Relaxed structures: R-3 TiNb3O6(10-11) on Pm-3m SrTiO3(110)

1 cell of TiNb3O6(10-11) on 2 of SrTiO3(110), with [1-10-1] along [1-11]; the film is strained by +3.9% and −1.3% in the plane and −0.7% along its normal. The learned potential PET-MAD placed the film on the substrate, for up to three pairs of terminations. DFT then relaxed up to 6 Å on each side of the interface, with the rest of the substrate held and the rest of the film rigid, and the same atoms of each slab alone.

The interface (24 Nb, 90 O, 14 Sr and 22 Ti atoms), relaxed in r2SCAN+rVV10:
150
Lattice="3.902 5.5182 0 -3.902 5.5182 0 0 0 56" pbc="T T F"
O -1.948 4.438 6.507
O 1.954 4.438 6.507
O 0.002 2.602 7.412
O 0.002 8.12 7.412
Ti -1.95 3.034 7.535
Ti 1.952 3.034 7.535
Sr 0.001 0.075 7.589
Sr 0.002 5.593 7.589
O -1.95 6.721 8.825
O 1.952 6.721 8.825
O -1.952 3.964 9.085
O 1.951 3.964 9.085
O 0 5.502 10.32
Ti -1.949 5.583 10.313
Ti 1.953 5.583 10.313
O 0 11.02 10.32
Sr 0.001 2.793 10.359
Sr 0.001 8.312 10.359
O -1.951 4.139 11.705
O 1.951 4.139 11.705
O -1.951 6.898 11.705
O 1.951 6.898 11.705
Sr 0 0 13.085
Ti -1.951 2.759 13.085
O 0 2.759 13.085
Ti 1.951 2.759 13.085
Sr 0 5.518 13.085
O 0 8.277 13.085
O -1.951 4.139 14.465
O 1.951 4.139 14.465
O -1.951 6.898 14.465
O 1.951 6.898 14.465
O 0 0 15.844
Sr 0 2.759 15.844
Ti -1.951 5.518 15.844
O 0 5.518 15.844
Ti 1.951 5.518 15.844
Sr 0 8.277 15.844
O -1.951 4.139 17.224
O 1.951 4.139 17.224
O -1.951 6.898 17.224
O 1.951 6.898 17.224
Sr 0 0 18.603
Ti -1.951 2.759 18.603
O 0 2.759 18.603
Ti 1.951 2.759 18.603
Sr 0 5.518 18.603
O 0 8.277 18.603
O -1.988 4.107 20.012
O 2.009 4.15 19.959
O -1.941 6.89 19.955
O 1.936 6.889 20.01
Sr 0.01 2.77 21.303
O 0.017 5.383 21.314
Ti 1.897 5.455 21.336
Sr -0.01 8.301 21.299
O -0.004 0.129 21.436
Ti -1.971 5.608 21.431
O -1.706 6.947 22.635
O 2.064 4.088 22.668
O 1.731 6.871 22.842
O -2.067 4.205 22.888
O -0.057 2.764 23.881
Ti 1.966 8.232 24.003
Sr 3.677 5.483 24.126
Ti 1.834 2.882 24.236
Sr -0.099 5.573 24.332
O 0.115 8.454 24.557
O -2.258 6.653 25.154
O 1.761 4.234 25.296
O 2.054 7.102 25.75
O -1.351 4.392 26.262
Nb 0.921 8.572 26.689
Ti -2.251 6.313 26.933
O -0.645 7.316 27.014
O 0.151 10.468 27.223
O 0.469 2.131 27.476
Nb 2.58 6.584 27.717
Nb -0.605 3.777 28.084
O 1.074 5.29 28.282
O -1.586 5.564 28.735
Nb 0.079 7.102 28.894
Nb 0.767 9.809 29.231
O -1.002 8.753 29.55
O 3.235 5.963 29.676
O 0.163 3.481 30.053
Ti 1.692 4.549 30.135
Nb -1.478 2.27 30.283
O 0.799 6.425 30.683
O -2.498 3.917 31.123
O 2.091 4.49 31.976
O -1.218 1.975 32.455
Nb 1.058 6.128 32.815
Ti -2.156 3.857 32.968
O -0.616 4.93 33.027
O 0.233 7.97 33.389
O -3.359 5.186 33.578
Nb 2.679 4.104 33.892
Nb -0.516 1.304 34.266
O 1.135 2.802 34.407
O -1.539 3.134 34.833
Nb 0.11 4.637 34.971
Nb 0.813 7.357 35.347
O -0.955 6.279 35.662
O -0.64 9.006 35.847
O 0.2 1.013 36.212
Ti -2.157 7.599 36.27
Nb 2.43 5.329 36.423
O 0.816 3.971 36.787
O 1.404 6.97 37.261
O -1.811 7.544 38.114
O 2.683 5.028 38.593
Nb 1.058 3.663 38.953
Ti 1.746 6.911 39.106
O -0.616 2.466 39.165
O 0.233 5.506 39.527
O 0.543 8.24 39.716
Nb -1.224 7.158 40.031
Nb -0.516 9.876 40.404
O -2.767 5.856 40.545
O 2.363 6.188 40.971
Nb 0.11 2.172 41.109
Nb 0.814 4.893 41.486
O -0.955 3.814 41.8
O -0.64 6.542 41.985
Ti -2.157 5.135 42.409
O 0.2 9.585 42.35
Nb -1.472 8.383 42.562
O 0.816 1.506 42.925
O 1.404 4.506 43.399
O -1.811 5.08 44.252
O -1.203 8.074 44.72
Nb -2.834 6.726 45.11
Ti 1.778 4.416 45.239
O 3.332 5.495 45.343
O 0.272 3.053 45.674
O 0.609 5.777 45.838
Nb -1.143 4.741 46.145
Nb -0.5 7.391 46.517
O 1.172 8.91 46.582
O 2.415 3.705 47.123
Nb 0.154 10.777 47.277
Nb 0.891 2.429 47.731
O -0.893 1.399 47.997
O -0.536 4.051 48.112
Ti 1.687 8.318 48.277
O 0.291 7.081 48.475
Nb -1.427 5.92 48.707
O -2.915 4.422 49.032
O -2.349 7.446 49.481

The strained slab of R-3 TiNb3O6(10-11) alone (24 Nb, 48 O and 8 Ti atoms), relaxed in r2SCAN+rVV10:
80
Lattice="3.902 5.5182 0 -3.902 5.5182 0 0 0 38.4" pbc="T T F"
O 1.971 7.063 7.415
O -1.388 4.565 7.89
Nb 1.038 8.583 8.175
O -0.666 7.406 8.412
Ti -2.105 6.226 8.608
O 0.161 10.486 8.8
O 0.506 2.105 8.911
Nb 2.617 6.594 9.191
Nb -0.547 3.75 9.62
O 1.094 5.278 9.782
O -1.591 5.63 10.306
Nb 0.109 7.106 10.363
Nb 0.744 9.79 10.751
O -0.991 8.731 11.053
O 3.241 5.92 11.247
O 0.17 3.49 11.56
Ti 1.731 4.572 11.645
Nb -1.47 2.264 11.791
O 0.804 6.439 12.174
O -2.495 3.913 12.633
O 2.094 4.487 13.486
O -1.216 1.971 13.965
Nb 1.061 6.124 14.325
Ti -2.153 3.853 14.478
O -0.613 4.926 14.537
O 0.236 7.967 14.899
O -3.356 5.182 15.088
Nb 2.681 4.1 15.403
Nb -0.513 1.3 15.776
O 1.137 2.798 15.918
O -1.536 3.131 16.343
Nb 0.113 4.633 16.481
Nb 0.816 7.353 16.858
O -0.952 6.275 17.172
O -0.637 9.002 17.357
O 0.202 1.009 17.722
Ti -2.154 7.595 17.781
Nb 2.433 5.325 17.934
O 0.819 3.967 18.298
O 1.407 6.966 18.771
O -1.808 7.54 19.624
O 2.686 5.024 20.103
Nb 1.061 3.66 20.463
Ti 1.749 6.907 20.616
O -0.613 2.462 20.675
O 0.236 5.502 21.038
O 0.546 8.236 21.226
Nb -1.221 7.154 21.541
Nb -0.513 9.873 21.915
O -2.764 5.852 22.056
O 2.366 6.184 22.481
Nb 0.113 2.168 22.619
Nb 0.816 4.889 22.996
O -0.952 3.81 23.311
O -0.637 6.538 23.495
Ti -2.154 5.131 23.919
O 0.202 9.581 23.86
Nb -1.469 8.379 24.072
O 0.819 1.502 24.436
O 1.407 4.502 24.909
O -1.808 5.076 25.762
O -1.2 8.07 26.23
Nb -2.831 6.722 26.621
Ti 1.781 4.412 26.749
O 3.335 5.491 26.854
O 0.275 3.049 27.184
O 0.612 5.773 27.349
Nb -1.14 4.737 27.655
Nb -0.497 7.387 28.028
O 1.175 8.906 28.093
O 2.418 3.701 28.634
Nb 0.157 10.773 28.787
Nb 0.894 2.425 29.241
O -0.89 1.395 29.507
O -0.533 4.047 29.622
Ti 1.69 8.314 29.787
O 0.294 7.077 29.985
Nb -1.424 5.916 30.217
O -2.912 4.418 30.543
O -2.346 7.442 30.991
